Relaxed structures from a DFT study of the bcc Mo(110) / 3.6 Cl atoms per nm² / bcc Mo(110) junction

They can include metastable forms and reference structures, such as a clean host or a free molecule. Learned potentials proposed many of the starting structures, and made any amorphous part.

The stack (Cl2Mo79), relaxed in r2SCAN under constraints:
81
Lattice="7.7178 0 0 2.5726 7.2764 0 0 0 34" pbc="T T F"
Mo 3.859 0 6.5
Mo 1.286 0.91 6.5
Mo 6.431 1.819 6.5
Mo 3.859 2.729 6.5
Mo 1.286 3.638 6.5
Mo 6.431 4.548 6.5
Mo 3.859 5.457 6.5
Mo 9.004 6.367 6.5
Mo 0 0 8.728
Mo 5.145 0.91 8.728
Mo 2.573 1.819 8.728
Mo 7.718 2.729 8.728
Mo 5.145 3.638 8.728
Mo 2.573 4.548 8.728
Mo 7.718 5.457 8.728
Mo 5.145 6.367 8.728
Mo 1.306 0.887 10.928
Mo 3.853 0.012 10.961
Mo 6.421 1.821 10.954
Mo 3.853 2.735 10.969
Mo 9.006 3.647 10.951
Mo 6.431 4.552 10.952
Mo 3.846 5.465 10.959
Mo 9.004 6.377 10.971
Mo 7.808 2.603 13.053
Mo 7.702 0.005 13.218
Mo 5.138 0.926 13.23
Mo 2.57 1.837 13.218
Mo 5.037 3.677 13.199
Mo 2.56 4.561 13.228
Mo 7.718 5.568 13.2
Mo 5.103 6.429 13.177
Cl 6.88 3.909 14.649
Mo 3.847 0.1 15.446
Mo 3.773 5.501 15.446
Mo 1.261 0.948 15.52
Mo 3.78 2.731 15.522
Mo 9.033 6.439 15.522
Mo 6.385 1.792 15.591
Mo 1.325 3.675 15.589
Cl 5.932 5.262 16.387
Mo 7.671 0.057 17.819
Mo 5.101 0.967 17.811
Mo 2.536 1.886 17.818
Mo 5.097 3.601 17.838
Mo 2.535 4.609 17.812
Mo 7.775 5.489 17.839
Mo 7.71 2.739 17.859
Mo 5.004 6.565 17.989
Mo 3.82 0.072 20.083
Mo 1.217 1.008 20.11
Mo 6.389 1.878 20.073
Mo 3.812 2.793 20.068
Mo 8.967 3.701 20.075
Mo 6.385 4.615 20.082
Mo 3.806 5.521 20.086
Mo 8.96 6.432 20.069
Mo 7.668 0.074 22.313
Mo 5.096 0.983 22.309
Mo 2.523 1.891 22.312
Mo 7.662 2.808 22.313
Mo 5.1 3.708 22.306
Mo 2.52 4.619 22.309
Mo 7.671 5.526 22.306
Mo 5.093 6.441 22.309
Mo 3.809 0.073 24.537
Mo 1.236 0.982 24.537
Mo 6.382 1.892 24.537
Mo 3.809 2.802 24.537
Mo 8.954 3.711 24.537
Mo 6.382 4.621 24.537
Mo 3.809 5.53 24.537
Mo 8.954 6.44 24.537
Mo 7.668 0.073 26.765
Mo 5.095 0.982 26.765
Mo 2.523 1.892 26.765
Mo 7.668 2.802 26.765
Mo 5.095 3.711 26.765
Mo 2.523 4.621 26.765
Mo 7.668 5.53 26.765
Mo 5.095 6.44 26.765

The stack (Cl2Mo79), relaxed in r2SCAN under constraints:
81
Lattice="7.7178 0 0 2.5726 7.2764 0 0 0 34" pbc="T T F"
Mo 3.859 0 6.5
Mo 1.286 0.91 6.5
Mo 6.431 1.819 6.5
Mo 3.859 2.729 6.5
Mo 1.286 3.638 6.5
Mo 6.431 4.548 6.5
Mo 3.859 5.457 6.5
Mo 9.004 6.367 6.5
Mo 0 0 8.728
Mo 5.145 0.91 8.728
Mo 2.573 1.819 8.728
Mo 7.718 2.729 8.728
Mo 5.145 3.638 8.728
Mo 2.573 4.548 8.728
Mo 7.718 5.457 8.728
Mo 5.145 6.367 8.728
Mo 3.859 0 10.96
Mo 1.287 0.91 10.956
Mo 6.433 1.817 10.955
Mo 3.861 2.731 10.956
Mo 1.286 3.638 10.961
Mo 6.429 4.545 10.956
Mo 3.858 5.46 10.955
Mo 9.003 6.366 10.956
Mo 0 0 13.184
Mo 5.141 0.911 13.185
Mo 2.569 1.816 13.192
Mo 7.718 2.734 13.187
Mo 5.145 3.638 13.178
Mo 2.573 4.543 13.187
Mo 7.722 5.461 13.192
Mo 5.15 6.365 13.185
Mo 3.859 0 15.43
Mo 1.277 0.901 15.363
Mo 6.402 1.863 15.388
Mo 3.864 2.73 15.412
Mo 1.286 3.638 15.429
Mo 6.427 4.546 15.412
Mo 3.889 5.413 15.388
Mo 9.014 6.376 15.363
Cl 0.949 0.674 17.717
Mo 5.126 1.009 17.719
Mo 2.769 1.955 17.721
Mo 7.628 2.782 17.718
Mo 5.146 3.638 17.72
Mo 2.663 4.494 17.718
Mo 7.522 5.321 17.721
Mo 5.164 6.268 17.719
Cl 9.342 6.602 17.718
Mo 3.859 0 20.008
Mo 6.399 1.867 20.048
Mo 3.864 2.731 20.026
Mo 1.287 3.638 20.01
Mo 6.427 4.546 20.026
Mo 3.892 5.41 20.048
Mo 1.277 0.901 20.075
Mo 9.014 6.376 20.074
Mo 2.567 1.815 22.248
Mo 7.724 5.462 22.248
Mo 0 0 22.251
Mo 5.141 0.911 22.256
Mo 7.718 2.733 22.254
Mo 5.145 3.638 22.263
Mo 2.573 4.544 22.254
Mo 5.149 6.366 22.256
Mo 3.859 0 24.48
Mo 1.287 0.91 24.48
Mo 6.432 1.819 24.48
Mo 3.859 2.729 24.48
Mo 1.287 3.639 24.48
Mo 6.432 4.548 24.48
Mo 3.859 5.458 24.48
Mo 9.004 6.367 24.48
Mo 0 0 26.708
Mo 5.146 0.91 26.708
Mo 2.573 1.819 26.708
Mo 7.718 2.729 26.708
Mo 5.146 3.639 26.708
Mo 2.573 4.548 26.708
Mo 7.718 5.458 26.708
Mo 5.146 6.367 26.708

The stack (Cl2Mo78), relaxed in r2SCAN under constraints:
80
Lattice="7.7178 0 0 2.5726 7.2764 0 0 0 34" pbc="T T F"
Mo 3.859 0 6.5
Mo 1.286 0.91 6.5
Mo 6.431 1.819 6.5
Mo 3.859 2.729 6.5
Mo 1.286 3.638 6.5
Mo 6.431 4.548 6.5
Mo 3.859 5.457 6.5
Mo 9.004 6.367 6.5
Mo 0 0 8.728
Mo 5.145 0.91 8.728
Mo 2.573 1.819 8.728
Mo 7.718 2.729 8.728
Mo 5.145 3.638 8.728
Mo 2.573 4.548 8.728
Mo 7.718 5.457 8.728
Mo 5.145 6.367 8.728
Mo 1.281 0.907 10.955
Mo 6.437 1.822 10.955
Mo 3.856 2.73 10.956
Mo 1.288 3.641 10.962
Mo 6.429 4.544 10.953
Mo 3.862 5.461 10.953
Mo 9.002 6.364 10.962
Mo 6.435 7.275 10.956
Mo 0 0 13.192
Mo 5.14 0.918 13.174
Mo 2.577 1.811 13.174
Mo 7.718 2.728 13.192
Mo 5.148 3.644 13.184
Mo 2.559 4.536 13.192
Mo 7.731 5.469 13.192
Mo 5.142 6.361 13.184
Mo 3.868 0.001 15.406
Mo 1.316 0.898 15.371
Mo 6.401 1.831 15.372
Mo 3.85 2.728 15.406
Mo 9 3.651 15.407
Mo 6.451 4.586 15.389
Mo 3.839 5.419 15.389
Mo 9.008 6.354 15.407
Cl 0.731 0.307 17.672
Mo 5.054 0.85 17.672
Mo 2.664 1.879 17.672
Cl 6.986 2.421 17.673
Mo 5.093 3.727 17.671
Mo 2.521 4.541 17.667
Mo 7.769 5.463 17.667
Mo 5.197 6.278 17.671
Mo 3.85 2.73 19.939
Mo 8.997 3.651 19.936
Mo 9.011 6.353 19.936
Mo 6.44 7.274 19.939
Mo 1.318 0.896 19.971
Mo 6.399 1.832 19.971
Mo 6.452 4.589 19.957
Mo 3.838 5.415 19.957
Mo 7.715 0.002 22.156
Mo 5.142 0.916 22.173
Mo 2.576 1.812 22.173
Mo 7.72 2.726 22.156
Mo 5.148 3.643 22.165
Mo 2.559 4.536 22.158
Mo 7.731 5.468 22.158
Mo 5.141 6.362 22.165
Mo 3.859 0 24.389
Mo 1.286 0.909 24.389
Mo 6.431 1.819 24.389
Mo 3.859 2.728 24.389
Mo 1.286 3.638 24.389
Mo 6.431 4.547 24.389
Mo 3.859 5.457 24.389
Mo 9.004 6.366 24.389
Mo 0 0 26.617
Mo 5.145 0.909 26.617
Mo 2.572 1.819 26.617
Mo 7.718 2.728 26.617
Mo 5.145 3.638 26.617
Mo 2.572 4.547 26.617
Mo 7.718 5.457 26.617
Mo 5.145 6.366 26.617

The stack (Cl2Mo78), relaxed in r2SCAN under constraints:
80
Lattice="7.7178 0 0 2.5726 7.2764 0 0 0 34" pbc="T T F"
Mo 3.859 0 6.5
Mo 1.286 0.91 6.5
Mo 6.431 1.819 6.5
Mo 3.859 2.729 6.5
Mo 1.286 3.638 6.5
Mo 6.431 4.548 6.5
Mo 3.859 5.457 6.5
Mo 9.004 6.367 6.5
Mo 0 0 8.728
Mo 5.145 0.91 8.728
Mo 2.573 1.819 8.728
Mo 7.718 2.729 8.728
Mo 5.145 3.638 8.728
Mo 2.573 4.548 8.728
Mo 7.718 5.457 8.728
Mo 5.145 6.367 8.728
Mo 6.428 1.812 10.949
Mo 6.432 7.273 10.949
Mo 1.287 0.905 10.953
Mo 3.848 2.719 10.964
Mo 1.288 3.642 10.955
Mo 6.426 4.543 10.955
Mo 3.854 5.453 10.952
Mo 9.005 6.366 10.958
Mo 7.763 2.769 13.139
Mo 5.118 3.679 13.144
Mo 2.612 7.212 13.135
Mo 5.127 0.887 13.194
Mo 2.57 1.826 13.187
Mo 2.584 4.536 13.198
Mo 7.714 5.467 13.185
Mo 5.189 6.374 13.168
Cl 6.166 2.214 14.984
Cl 0.581 0.5 15.458
Mo 3.806 2.689 15.487
Mo 1.315 3.69 15.476
Mo 6.394 4.565 15.48
Mo 3.886 5.467 15.453
Mo 8.874 6.28 15.453
Mo 6.381 7.241 15.486
Mo 5.102 0.907 17.712
Mo 2.563 1.823 17.699
Mo 7.721 2.779 17.738
Mo 5.121 3.637 17.742
Mo 2.566 4.554 17.696
Mo 7.695 5.453 17.71
Mo 5.156 6.368 17.723
Mo 10.257 7.264 17.739
Mo 3.85 0.008 19.917
Mo 1.265 0.899 19.929
Mo 6.407 1.814 19.925
Mo 3.818 2.724 19.925
Mo 8.967 3.634 19.909
Mo 6.402 4.55 19.936
Mo 3.836 5.454 19.927
Mo 8.986 6.36 19.938
Mo 2.55 1.821 22.145
Mo 7.699 0.003 22.158
Mo 5.124 0.913 22.152
Mo 7.693 2.725 22.157
Mo 5.124 3.64 22.16
Mo 2.552 4.547 22.16
Mo 7.696 5.457 22.151
Mo 5.122 6.367 22.166
Mo 3.834 0 24.385
Mo 1.262 0.91 24.385
Mo 6.407 1.819 24.385
Mo 3.834 2.729 24.385
Mo 8.979 3.638 24.385
Mo 6.407 4.548 24.385
Mo 3.834 5.458 24.385
Mo 8.979 6.367 24.385
Mo 7.693 0 26.613
Mo 5.12 0.91 26.613
Mo 2.548 1.819 26.613
Mo 7.693 2.729 26.613
Mo 5.12 3.638 26.613
Mo 2.548 4.548 26.613
Mo 7.693 5.458 26.613
Mo 5.12 6.367 26.613

The stack (Cl2Mo78), relaxed in r2SCAN under constraints:
80
Lattice="7.7178 0 0 2.5726 7.2764 0 0 0 34" pbc="T T F"
Mo 3.859 0 6.5
Mo 1.286 0.91 6.5
Mo 6.431 1.819 6.5
Mo 3.859 2.729 6.5
Mo 1.286 3.638 6.5
Mo 6.431 4.548 6.5
Mo 3.859 5.457 6.5
Mo 9.004 6.367 6.5
Mo 0 0 8.728
Mo 5.145 0.91 8.728
Mo 2.573 1.819 8.728
Mo 7.718 2.729 8.728
Mo 5.145 3.638 8.728
Mo 2.573 4.548 8.728
Mo 7.718 5.457 8.728
Mo 5.145 6.367 8.728
Mo 6.435 1.821 10.947
Mo 3.864 0.004 10.957
Mo 1.288 0.908 10.962
Mo 3.859 2.729 10.961
Mo 1.291 3.641 10.952
Mo 6.43 4.551 10.962
Mo 3.865 5.461 10.955
Mo 9.004 6.367 10.961
Mo 7.715 0.008 13.176
Mo 5.132 0.901 13.197
Mo 2.573 1.821 13.184
Mo 7.711 2.725 13.184
Mo 5.153 3.632 13.175
Mo 2.571 4.547 13.195
Mo 7.72 5.457 13.183
Mo 5.13 6.356 13.203
Mo 3.861 5.457 15.347
Mo 1.308 0.947 15.407
Mo 6.429 1.817 15.407
Mo 3.905 2.709 15.395
Mo 1.297 3.645 15.385
Mo 6.472 4.554 15.408
Mo 9.002 6.417 15.395
Mo 6.417 7.266 15.424
Mo 7.668 0.045 17.669
Mo 5.109 0.885 17.666
Mo 2.582 1.81 17.667
Mo 7.627 2.661 17.668
Mo 5.173 3.577 17.67
Cl 2.014 4.153 17.669
Mo 7.709 5.467 17.667
Cl 4.447 5.877 17.668
Mo 1.312 0.95 19.934
Mo 6.43 1.817 19.932
Mo 3.912 2.707 19.945
Mo 6.478 4.555 19.933
Mo 9.003 6.422 19.944
Mo 6.416 7.263 19.917
Mo 1.297 3.644 19.95
Mo 3.862 5.456 19.988
Mo 5.134 0.9 22.147
Mo 2.576 4.549 22.146
Mo 5.132 6.356 22.141
Mo 7.715 0.004 22.166
Mo 2.572 1.818 22.159
Mo 7.714 2.725 22.159
Mo 5.15 3.633 22.167
Mo 7.719 5.455 22.16
Mo 3.86 0 24.382
Mo 1.288 0.91 24.382
Mo 6.433 1.819 24.382
Mo 3.86 2.729 24.382
Mo 1.288 3.638 24.382
Mo 6.433 4.548 24.382
Mo 3.86 5.457 24.382
Mo 9.006 6.367 24.382
Mo 0.002 0 26.61
Mo 5.147 0.91 26.61
Mo 2.574 1.819 26.61
Mo 7.719 2.729 26.61
Mo 5.147 3.638 26.61
Mo 2.574 4.548 26.61
Mo 7.719 5.457 26.61
Mo 5.147 6.367 26.61

The stack (Cl2Mo78), relaxed in r2SCAN under constraints:
80
Lattice="7.7178 0 0 2.5726 7.2764 0 0 0 34" pbc="T T F"
Mo 3.859 0 6.5
Mo 1.286 0.91 6.5
Mo 6.431 1.819 6.5
Mo 3.859 2.729 6.5
Mo 1.286 3.638 6.5
Mo 6.431 4.548 6.5
Mo 3.859 5.457 6.5
Mo 9.004 6.367 6.5
Mo 0 0 8.728
Mo 5.145 0.91 8.728
Mo 2.573 1.819 8.728
Mo 7.718 2.729 8.728
Mo 5.145 3.638 8.728
Mo 2.573 4.548 8.728
Mo 7.718 5.457 8.728
Mo 5.145 6.367 8.728
Mo 3.859 2.727 10.95
Mo 3.859 5.459 10.95
Mo 1.282 0.911 10.967
Mo 6.433 1.818 10.955
Mo 1.287 3.642 10.961
Mo 6.431 4.544 10.961
Mo 9.003 6.368 10.955
Mo 6.436 7.275 10.967
Mo 5.138 0.912 13.177
Mo 2.569 1.819 13.189
Mo 7.702 2.72 13.212
Mo 5.153 3.652 13.173
Mo 2.565 4.534 13.173
Mo 7.733 5.466 13.212
Mo 5.149 6.367 13.189
Mo 2.58 7.274 13.177
Mo 6.401 1.838 15.346
Mo 9.035 6.348 15.346
Mo 1.305 0.911 15.436
Mo 3.879 2.761 15.36
Mo 1.29 3.635 15.433
Mo 6.428 4.551 15.433
Mo 3.839 5.425 15.36
Mo 6.413 7.275 15.436
Mo 2.743 1.899 17.64
Mo 7.756 2.748 17.64
Mo 5.13 3.646 17.641
Mo 2.588 4.539 17.641
Mo 7.68 5.438 17.641
Mo 4.974 6.287 17.64
Cl 0.216 0.261 17.675
Cl 4.926 0.65 17.675
Mo 3.844 0 19.852
Mo 1.301 0.909 19.852
Mo 6.39 1.839 19.939
Mo 3.871 2.766 19.928
Mo 1.29 3.637 19.857
Mo 6.428 4.548 19.857
Mo 3.847 5.42 19.928
Mo 9.046 6.346 19.939
Mo 5.138 0.91 22.114
Mo 2.572 1.819 22.106
Mo 7.705 2.719 22.08
Mo 5.156 3.652 22.118
Mo 2.561 4.534 22.118
Mo 7.73 5.467 22.08
Mo 5.145 6.367 22.106
Mo 2.579 7.275 22.114
Mo 3.859 0 24.332
Mo 1.286 0.909 24.332
Mo 6.431 1.819 24.332
Mo 3.859 2.729 24.332
Mo 1.286 3.638 24.332
Mo 6.431 4.548 24.332
Mo 3.859 5.457 24.332
Mo 9.004 6.367 24.332
Mo 0 0 26.559
Mo 5.145 0.909 26.559
Mo 2.573 1.819 26.559
Mo 7.718 2.729 26.559
Mo 5.145 3.638 26.559
Mo 2.573 4.548 26.559
Mo 7.718 5.457 26.559
Mo 5.145 6.367 26.559

The stack (Cl2Mo77), relaxed in r2SCAN under constraints:
79
Lattice="7.7178 0 0 2.5726 7.2764 0 0 0 34" pbc="T T F"
Mo 3.859 0 6.5
Mo 1.286 0.91 6.5
Mo 6.431 1.819 6.5
Mo 3.859 2.729 6.5
Mo 1.286 3.638 6.5
Mo 6.431 4.548 6.5
Mo 3.859 5.457 6.5
Mo 9.004 6.367 6.5
Mo 0 0 8.728
Mo 5.145 0.91 8.728
Mo 2.573 1.819 8.728
Mo 7.718 2.729 8.728
Mo 5.145 3.638 8.728
Mo 2.573 4.548 8.728
Mo 7.718 5.457 8.728
Mo 5.145 6.367 8.728
Mo 6.428 4.544 10.95
Mo 3.86 0 10.964
Mo 1.281 0.905 10.95
Mo 6.431 1.824 10.957
Mo 3.852 2.719 10.959
Mo 9.003 3.639 10.952
Mo 3.857 5.447 10.953
Mo 9.005 6.377 10.965
Mo 10.266 7.266 13.148
Mo 5.129 0.91 13.176
Mo 2.574 1.823 13.182
Mo 7.708 2.737 13.161
Mo 5.154 3.632 13.157
Mo 2.584 4.562 13.158
Mo 7.722 5.434 13.19
Mo 5.143 6.389 13.175
Mo 3.934 5.41 15.293
Mo 6.35 1.882 15.399
Mo 3.878 2.772 15.401
Mo 6.419 4.583 15.377
Mo 8.906 6.341 15.369
Mo 6.477 7.265 15.412
Cl 1.256 2.16 15.5
Cl 2.973 6.929 16.909
Mo 5.157 0.936 17.63
Mo 5.185 3.682 17.645
Mo 5.199 6.391 17.649
Mo 2.663 1.891 17.693
Mo 7.717 2.834 17.651
Mo 2.629 4.645 17.687
Mo 7.728 5.471 17.658
Mo 6.489 1.85 19.817
Mo 3.897 2.774 19.85
Mo 3.9 0.041 19.855
Mo 1.328 0.953 19.875
Mo 1.321 3.687 19.853
Mo 6.453 4.593 19.869
Mo 3.881 5.511 19.899
Mo 9.022 6.41 19.877
Mo 0.033 0.052 22.083
Mo 5.177 0.966 22.089
Mo 2.601 1.86 22.071
Mo 7.749 2.783 22.086
Mo 5.184 3.684 22.077
Mo 2.609 4.587 22.09
Mo 7.761 5.508 22.081
Mo 5.19 6.416 22.102
Mo 3.893 0.047 24.312
Mo 1.321 0.956 24.312
Mo 6.466 1.866 24.312
Mo 3.893 2.775 24.312
Mo 1.321 3.685 24.312
Mo 6.466 4.595 24.312
Mo 3.893 5.504 24.312
Mo 9.039 6.414 24.312
Mo 0.035 0.047 26.54
Mo 5.18 0.956 26.54
Mo 2.607 1.866 26.54
Mo 7.752 2.775 26.54
Mo 5.18 3.685 26.54
Mo 2.607 4.595 26.54
Mo 7.752 5.504 26.54
Mo 5.18 6.414 26.54

The stack (Cl2Mo77), relaxed in r2SCAN under constraints:
79
Lattice="7.7178 0 0 2.5726 7.2764 0 0 0 34" pbc="T T F"
Mo 3.859 0 6.5
Mo 1.286 0.91 6.5
Mo 6.431 1.819 6.5
Mo 3.859 2.729 6.5
Mo 1.286 3.638 6.5
Mo 6.431 4.548 6.5
Mo 3.859 5.457 6.5
Mo 9.004 6.367 6.5
Mo 0 0 8.728
Mo 5.145 0.91 8.728
Mo 2.573 1.819 8.728
Mo 7.718 2.729 8.728
Mo 5.145 3.638 8.728
Mo 2.573 4.548 8.728
Mo 7.718 5.457 8.728
Mo 5.145 6.367 8.728
Mo 3.857 2.722 10.949
Mo 6.425 4.553 10.939
Mo 3.846 5.451 10.947
Mo 3.862 0.002 10.967
Mo 1.29 0.903 10.952
Mo 6.421 1.816 10.961
Mo 8.992 3.629 10.968
Mo 8.999 6.366 10.961
Mo 0.035 0.012 13.159
Mo 5.174 0.942 13.21
Mo 2.563 1.81 13.202
Mo 7.708 2.733 13.167
Mo 5.149 3.678 13.167
Mo 2.572 4.532 13.168
Mo 7.728 5.45 13.191
Mo 5.159 6.365 13.174
Mo 8.982 6.231 15.339
Mo 1.309 0.903 15.379
Mo 3.83 2.762 15.398
Mo 8.958 3.61 15.39
Mo 6.382 4.526 15.401
Mo 3.801 5.456 15.413
Mo 6.291 7.184 15.418
Cl 5.73 1.294 15.655
Mo 2.568 1.802 17.587
Mo 5.065 3.668 17.623
Mo 2.574 4.531 17.627
Mo 7.679 5.413 17.612
Mo 5.126 6.352 17.634
Mo 7.734 2.862 17.666
Cl 7.129 0.462 18.059
Mo 1.21 0.856 19.784
Mo 3.787 2.668 19.829
Mo 8.95 3.618 19.826
Mo 3.813 5.392 19.831
Mo 6.347 7.248 19.834
Mo 6.302 1.863 19.905
Mo 6.36 4.535 19.866
Mo 8.924 6.307 19.871
Mo 7.642 2.693 22.047
Mo 5.074 0.886 22.071
Mo 2.495 1.796 22.059
Mo 5.062 3.628 22.078
Mo 2.5 4.519 22.076
Mo 7.643 5.419 22.071
Mo 5.077 6.359 22.058
Mo 10.223 7.251 22.066
Mo 1.205 0.885 24.293
Mo 6.351 1.795 24.293
Mo 3.778 2.704 24.293
Mo 8.923 3.614 24.293
Mo 6.351 4.523 24.293
Mo 3.778 5.433 24.293
Mo 8.923 6.342 24.293
Mo 6.351 7.252 24.293
Mo 5.064 0.885 26.521
Mo 2.492 1.795 26.521
Mo 7.637 2.704 26.521
Mo 5.064 3.614 26.521
Mo 2.492 4.523 26.521
Mo 7.637 5.433 26.521
Mo 5.064 6.342 26.521
Mo 10.21 7.252 26.521

The stack (Cl2Mo77), relaxed in r2SCAN under constraints:
79
Lattice="7.7178 0 0 2.5726 7.2764 0 0 0 34" pbc="T T F"
Mo 3.859 0 6.5
Mo 1.286 0.91 6.5
Mo 6.431 1.819 6.5
Mo 3.859 2.729 6.5
Mo 1.286 3.638 6.5
Mo 6.431 4.548 6.5
Mo 3.859 5.457 6.5
Mo 9.004 6.367 6.5
Mo 0 0 8.728
Mo 5.145 0.91 8.728
Mo 2.573 1.819 8.728
Mo 7.718 2.729 8.728
Mo 5.145 3.638 8.728
Mo 2.573 4.548 8.728
Mo 7.718 5.457 8.728
Mo 5.145 6.367 8.728
Mo 3.861 0.005 10.945
Mo 1.287 3.636 10.945
Mo 1.283 0.918 10.958
Mo 6.437 1.821 10.953
Mo 3.865 2.734 10.976
Mo 6.435 4.545 10.951
Mo 3.852 5.458 10.953
Mo 8.996 6.359 10.971
Mo 5.146 6.36 13.124
Mo 0.01 0.018 13.179
Mo 5.149 0.905 13.192
Mo 2.566 1.823 13.17
Mo 7.703 2.744 13.206
Mo 5.129 3.621 13.179
Mo 2.565 4.555 13.197
Mo 7.731 5.478 13.181
Mo 3.888 0.014 15.347
Mo 1.271 0.934 15.379
Mo 6.438 1.816 15.423
Mo 3.859 2.694 15.367
Mo 1.289 3.598 15.442
Mo 3.809 5.423 15.352
Mo 9.059 6.367 15.379
Cl 6.083 5.022 16.01
Cl 2.576 0.435 17.622
Mo 5.201 0.899 17.629
Mo 7.738 2.684 17.608
Mo 2.587 4.505 17.625
Mo 7.816 5.385 17.641
Mo 2.567 7.23 17.624
Mo 5.133 3.568 17.657
Mo 1.279 0.875 19.84
Mo 6.447 1.776 19.838
Mo 3.887 2.701 19.843
Mo 1.312 3.578 19.823
Mo 6.438 4.516 19.84
Mo 3.855 5.401 19.848
Mo 9.015 6.315 19.83
Mo 6.447 7.225 19.842
Mo 5.158 0.858 22.047
Mo 5.158 3.587 22.05
Mo 2.588 4.511 22.044
Mo 2.591 1.779 22.061
Mo 7.731 2.682 22.052
Mo 7.733 5.413 22.051
Mo 5.155 6.32 22.058
Mo 2.588 7.242 22.058
Mo 1.301 0.864 24.28
Mo 6.446 1.774 24.28
Mo 3.873 2.683 24.28
Mo 1.301 3.593 24.28
Mo 6.446 4.502 24.28
Mo 3.873 5.412 24.28
Mo 9.019 6.321 24.28
Mo 6.446 7.231 24.28
Mo 5.16 0.864 26.508
Mo 2.587 1.774 26.508
Mo 7.732 2.683 26.508
Mo 5.16 3.593 26.508
Mo 2.587 4.502 26.508
Mo 7.732 5.412 26.508
Mo 5.16 6.321 26.508
Mo 2.587 7.231 26.508

The stack (Cl2Mo79), relaxed in r2SCAN under constraints:
81
Lattice="7.7178 0 0 2.5726 7.2764 0 0 0 34" pbc="T T F"
Mo 3.859 0 6.5
Mo 1.286 0.91 6.5
Mo 6.431 1.819 6.5
Mo 3.859 2.729 6.5
Mo 1.286 3.638 6.5
Mo 6.431 4.548 6.5
Mo 3.859 5.457 6.5
Mo 9.004 6.367 6.5
Mo 0 0 8.728
Mo 5.145 0.91 8.728
Mo 2.573 1.819 8.728
Mo 7.718 2.729 8.728
Mo 5.145 3.638 8.728
Mo 2.573 4.548 8.728
Mo 7.718 5.457 8.728
Mo 5.145 6.367 8.728
Mo 3.859 0.002 10.963
Mo 1.287 0.908 10.963
Mo 6.433 1.817 10.953
Mo 3.862 2.728 10.953
Mo 1.287 3.639 10.963
Mo 6.431 4.548 10.963
Mo 3.856 5.458 10.953
Mo 9.002 6.369 10.953
Mo 0.005 0.001 13.184
Mo 5.14 0.909 13.184
Mo 2.557 1.814 13.192
Mo 7.714 2.729 13.193
Mo 5.147 3.642 13.175
Mo 2.571 4.544 13.175
Mo 7.722 5.458 13.193
Mo 5.161 6.372 13.192
Mo 1.261 0.911 15.387
Mo 6.41 1.856 15.396
Mo 3.855 2.769 15.373
Mo 9.001 3.667 15.423
Mo 6.435 4.519 15.423
Mo 3.862 5.417 15.373
Mo 9.026 6.331 15.396
Mo 6.457 7.275 15.386
Mo 2.579 2.265 17.75
Mo 7.742 2.848 17.75
Mo 5.143 3.457 17.746
Mo 2.574 4.731 17.746
Mo 7.692 5.34 17.75
Mo 5.138 5.922 17.747
Cl 1.02 0.4 17.756
Cl 4.125 0.511 17.755
Mo 6.431 0.456 17.755
Mo 1.257 0.915 20.117
Mo 6.401 1.859 20.108
Mo 3.852 2.773 20.13
Mo 8.999 3.669 20.083
Mo 6.435 4.52 20.082
Mo 3.864 5.416 20.13
Mo 9.033 6.33 20.108
Mo 6.457 7.275 20.117
Mo 0.002 0.004 22.322
Mo 5.141 0.909 22.322
Mo 2.557 1.816 22.315
Mo 7.714 2.731 22.315
Mo 5.146 3.643 22.334
Mo 2.569 4.546 22.334
Mo 7.719 5.459 22.315
Mo 5.159 6.374 22.315
Mo 3.858 0.002 24.547
Mo 1.285 0.911 24.547
Mo 6.43 1.821 24.547
Mo 3.858 2.731 24.547
Mo 9.003 3.64 24.547
Mo 6.43 4.55 24.547
Mo 3.858 5.459 24.547
Mo 9.003 6.369 24.547
Mo 7.716 0.002 26.774
Mo 5.144 0.911 26.774
Mo 2.571 1.821 26.774
Mo 7.716 2.731 26.774
Mo 5.144 3.64 26.774
Mo 2.571 4.55 26.774
Mo 7.716 5.459 26.774
Mo 5.144 6.369 26.774

The stack (Cl2Mo77), relaxed in r2SCAN under constraints:
79
Lattice="7.7178 0 0 2.5726 7.2764 0 0 0 34" pbc="T T F"
Mo 3.859 0 6.5
Mo 1.286 0.91 6.5
Mo 6.431 1.819 6.5
Mo 3.859 2.729 6.5
Mo 1.286 3.638 6.5
Mo 6.431 4.548 6.5
Mo 3.859 5.457 6.5
Mo 9.004 6.367 6.5
Mo 0 0 8.728
Mo 5.145 0.91 8.728
Mo 2.573 1.819 8.728
Mo 7.718 2.729 8.728
Mo 5.145 3.638 8.728
Mo 2.573 4.548 8.728
Mo 7.718 5.457 8.728
Mo 5.145 6.367 8.728
Mo 1.285 0.911 10.956
Mo 6.43 1.821 10.961
Mo 3.854 2.728 10.955
Mo 1.289 3.638 10.952
Mo 6.431 4.549 10.961
Mo 3.862 5.455 10.951
Mo 9.005 6.362 10.961
Mo 6.432 7.275 10.954
Mo 5.145 0.913 13.185
Mo 2.581 1.816 13.18
Mo 7.716 2.713 13.185
Mo 5.153 3.654 13.197
Mo 2.564 4.543 13.203
Mo 7.72 5.454 13.176
Mo 5.14 6.377 13.197
Mo 2.574 7.265 13.183
Mo 6.452 1.827 15.335
Mo 6.413 4.579 15.329
Mo 3.853 0.013 15.401
Mo 1.326 0.917 15.39
Mo 3.845 2.707 15.413
Mo 1.287 3.616 15.386
Mo 3.848 5.45 15.408
Mo 9.004 6.352 15.398
Mo 0.08 0.022 17.629
Mo 2.56 1.85 17.626
Cl 7.057 2.362 17.623
Mo 5.044 3.643 17.628
Mo 2.593 4.53 17.626
Mo 5.117 6.359 17.627
Cl 7.711 6.414 17.632
Mo 3.848 2.709 19.844
Mo 3.859 0.017 19.853
Mo 1.335 0.917 19.867
Mo 6.458 1.831 19.916
Mo 1.295 3.616 19.873
Mo 6.419 4.581 19.924
Mo 3.855 5.454 19.851
Mo 9.007 6.35 19.857
Mo 5.155 0.914 22.077
Mo 2.588 1.816 22.084
Mo 7.722 2.716 22.076
Mo 5.159 3.652 22.064
Mo 2.571 4.547 22.062
Mo 7.725 5.456 22.087
Mo 5.147 6.375 22.065
Mo 2.58 7.269 22.078
Mo 3.866 0.001 24.302
Mo 1.293 0.91 24.302
Mo 6.438 1.82 24.302
Mo 3.866 2.729 24.302
Mo 1.293 3.639 24.302
Mo 6.438 4.548 24.302
Mo 3.866 5.458 24.302
Mo 9.011 6.368 24.302
Mo 0.007 0.001 26.53
Mo 5.152 0.91 26.53
Mo 2.579 1.82 26.53
Mo 7.725 2.729 26.53
Mo 5.152 3.639 26.53
Mo 2.579 4.548 26.53
Mo 7.725 5.458 26.53
Mo 5.152 6.368 26.53
